Relaxed structures: P-3m1 ZrS2(0001) on Fm-3m SrO(100)

6 cells of ZrS2(0001) on 5 of SrO(100), with [11-20] along [011]; the film is strained by −1.0% and −4.8% in the plane and +2.8% along its normal. The learned potential PET-MAD placed the film on the substrate, for up to three pairs of terminations. DFT then relaxed up to 6 Å on each side of the interface, with the rest of the substrate held and the rest of the film rigid, and the same atoms of each slab alone.

The interface (35 O, 48 S, 35 Sr and 24 Zr atoms), relaxed in r2SCAN+rVV10:
142
Lattice="3.6408 0 0 0 18.2039 0 0 0 53.76" pbc="T T F"
Sr 3.64 0 7.201
Sr 3.64 3.641 7.201
Sr 3.64 7.282 7.201
Sr 3.64 10.922 7.201
Sr 3.64 14.563 7.201
O 1.819 1.816 7.272
O 1.819 5.457 7.272
O 1.819 9.098 7.272
O 1.819 12.738 7.272
O 1.819 16.379 7.272
O 3.639 0.001 9.753
Sr 1.821 1.822 9.751
O 3.639 3.642 9.753
Sr 1.821 5.463 9.751
O 3.639 7.283 9.753
Sr 1.821 9.104 9.751
O 3.639 10.924 9.753
Sr 1.821 12.744 9.751
O 3.639 14.565 9.753
Sr 1.821 16.385 9.751
Sr 0 0 12.333
O 1.82 1.82 12.333
Sr 0 3.641 12.333
O 1.82 5.461 12.333
Sr 0 7.282 12.333
O 1.82 9.102 12.333
Sr 0 10.922 12.333
O 1.82 12.743 12.333
Sr 0 14.563 12.333
O 1.82 16.384 12.333
O 0 0 14.907
Sr 1.82 1.82 14.907
O 0 3.641 14.907
Sr 1.82 5.461 14.907
O 0 7.282 14.907
Sr 1.82 9.102 14.907
O 0 10.922 14.907
Sr 1.82 12.743 14.907
O 0 14.563 14.907
Sr 1.82 16.384 14.907
Sr 0 0 17.482
O 1.82 1.82 17.482
Sr 0 3.641 17.482
O 1.82 5.461 17.482
Sr 0 7.282 17.482
O 1.82 9.102 17.482
Sr 0 10.922 17.482
O 1.82 12.743 17.482
Sr 0 14.563 17.482
O 1.82 16.384 17.482
Sr 1.82 1.824 20.06
O 0.002 3.64 20.073
Sr 1.822 5.458 20.06
O 0 7.285 20.073
Sr 1.819 9.109 20.064
O 0.002 10.924 20.086
Sr 1.824 12.743 20.071
O 0.002 14.562 20.084
Sr 1.82 16.378 20.062
O 3.64 18.201 20.072
O 1.829 1.82 22.507
O 1.822 5.462 22.506
O 1.813 9.106 22.515
O 1.838 12.745 22.523
O 1.807 16.383 22.511
Sr 3.623 0.002 22.647
Sr 3.627 7.278 22.646
Sr 0.019 3.641 22.676
Sr 0.007 10.928 22.689
Sr 0.01 14.562 22.686
S 0.644 12.774 25.622
S 2.463 15.822 25.645
S 0.656 0.652 25.699
S 2.454 3.664 25.718
S 0.656 6.676 25.71
S 2.462 9.717 25.651
Zr 2.466 11.784 27.147
Zr 0.644 2.669 27.232
Zr 2.469 5.715 27.236
Zr 0.645 8.762 27.182
Zr 0.644 14.805 27.151
Zr 2.469 17.827 27.198
S 0.646 10.818 28.643
S 2.463 13.822 28.637
S 2.462 1.672 28.695
S 0.649 4.729 28.706
S 2.465 7.787 28.676
S 0.651 16.837 28.666
S 0.645 0.716 31.623
S 2.466 3.75 31.623
S 0.645 6.784 31.623
S 2.466 9.818 31.623
S 0.645 12.852 31.623
S 2.466 15.886 31.623
Zr 0.647 2.758 33.115
Zr 2.468 5.792 33.115
Zr 0.647 8.826 33.115
Zr 2.468 11.86 33.115
Zr 0.647 14.894 33.115
Zr 2.468 17.928 33.115
S 2.465 1.762 34.606
S 0.645 4.796 34.606
S 2.465 7.83 34.606
S 0.645 10.864 34.606
S 2.465 13.898 34.606
S 0.645 16.932 34.606
S 0.645 0.716 37.642
S 2.466 3.75 37.642
S 0.645 6.784 37.642
S 2.466 9.818 37.642
S 0.645 12.852 37.642
S 2.466 15.886 37.642
Zr 0.647 2.758 39.134
Zr 2.468 5.792 39.134
Zr 0.647 8.826 39.134
Zr 2.468 11.86 39.134
Zr 0.647 14.894 39.134
Zr 2.468 17.928 39.134
S 2.465 1.762 40.626
S 0.645 4.796 40.626
S 2.465 7.83 40.626
S 0.645 10.864 40.626
S 2.465 13.898 40.626
S 0.645 16.932 40.626
S 0.644 0.778 43.572
S 2.465 3.812 43.572
S 0.644 6.846 43.572
S 2.465 9.88 43.572
S 0.644 12.914 43.572
S 2.465 15.948 43.572
Zr 0.644 2.816 45.058
Zr 2.464 5.85 45.058
Zr 0.644 8.884 45.058
Zr 2.464 11.918 45.058
Zr 0.644 14.952 45.058
Zr 2.464 17.986 45.058
S 2.466 1.832 46.549
S 0.645 4.866 46.549
S 2.466 7.9 46.549
S 0.645 10.934 46.549
S 2.466 13.968 46.549
S 0.645 17.002 46.549

The strained slab of P-3m1 ZrS2(0001) alone (48 S and 24 Zr atoms), relaxed in r2SCAN+rVV10:
72
Lattice="3.6408 0 0 0 18.2039 0 0 0 34.56" pbc="T T F"
S 0.65 0.611 6.856
S 2.471 3.645 6.857
S 0.65 6.678 6.856
S 2.47 9.711 6.854
S 0.65 12.746 6.853
S 2.471 15.781 6.854
Zr 0.65 2.654 8.345
Zr 2.47 5.688 8.346
Zr 0.65 8.722 8.343
Zr 2.47 11.755 8.342
Zr 0.65 14.789 8.342
Zr 2.47 17.823 8.344
S 2.471 1.663 9.834
S 0.65 4.697 9.835
S 2.47 7.733 9.833
S 0.65 10.766 9.831
S 2.471 13.799 9.831
S 0.65 16.832 9.832
S 0.653 0.699 12.768
S 2.473 3.733 12.768
S 0.653 6.767 12.768
S 2.473 9.801 12.768
S 0.653 12.835 12.768
S 2.473 15.869 12.768
Zr 0.654 2.74 14.26
Zr 2.475 5.774 14.26
Zr 0.654 8.809 14.26
Zr 2.475 11.842 14.26
Zr 0.654 14.877 14.26
Zr 2.475 17.91 14.26
S 2.472 1.745 15.751
S 0.652 4.779 15.751
S 2.472 7.813 15.751
S 0.652 10.847 15.751
S 2.472 13.881 15.751
S 0.652 16.915 15.751
S 0.653 0.699 18.788
S 2.473 3.733 18.788
S 0.653 6.767 18.788
S 2.473 9.801 18.788
S 0.653 12.835 18.788
S 2.473 15.869 18.788
Zr 0.654 2.74 20.279
Zr 2.475 5.774 20.279
Zr 0.654 8.809 20.279
Zr 2.475 11.842 20.279
Zr 0.654 14.877 20.279
Zr 2.475 17.91 20.279
S 2.472 1.745 21.771
S 0.652 4.779 21.771
S 2.472 7.813 21.771
S 0.652 10.847 21.771
S 2.472 13.881 21.771
S 0.652 16.915 21.771
S 0.651 0.761 24.718
S 2.472 3.795 24.718
S 0.651 6.829 24.718
S 2.472 9.863 24.718
S 0.651 12.897 24.718
S 2.472 15.931 24.718
Zr 0.651 2.799 26.203
Zr 2.471 5.833 26.203
Zr 0.651 8.867 26.203
Zr 2.471 11.901 26.203
Zr 0.651 14.935 26.203
Zr 2.471 17.969 26.203
S 2.473 1.815 27.694
S 0.652 4.849 27.694
S 2.473 7.883 27.694
S 0.652 10.917 27.694
S 2.473 13.951 27.694
S 0.652 16.985 27.694
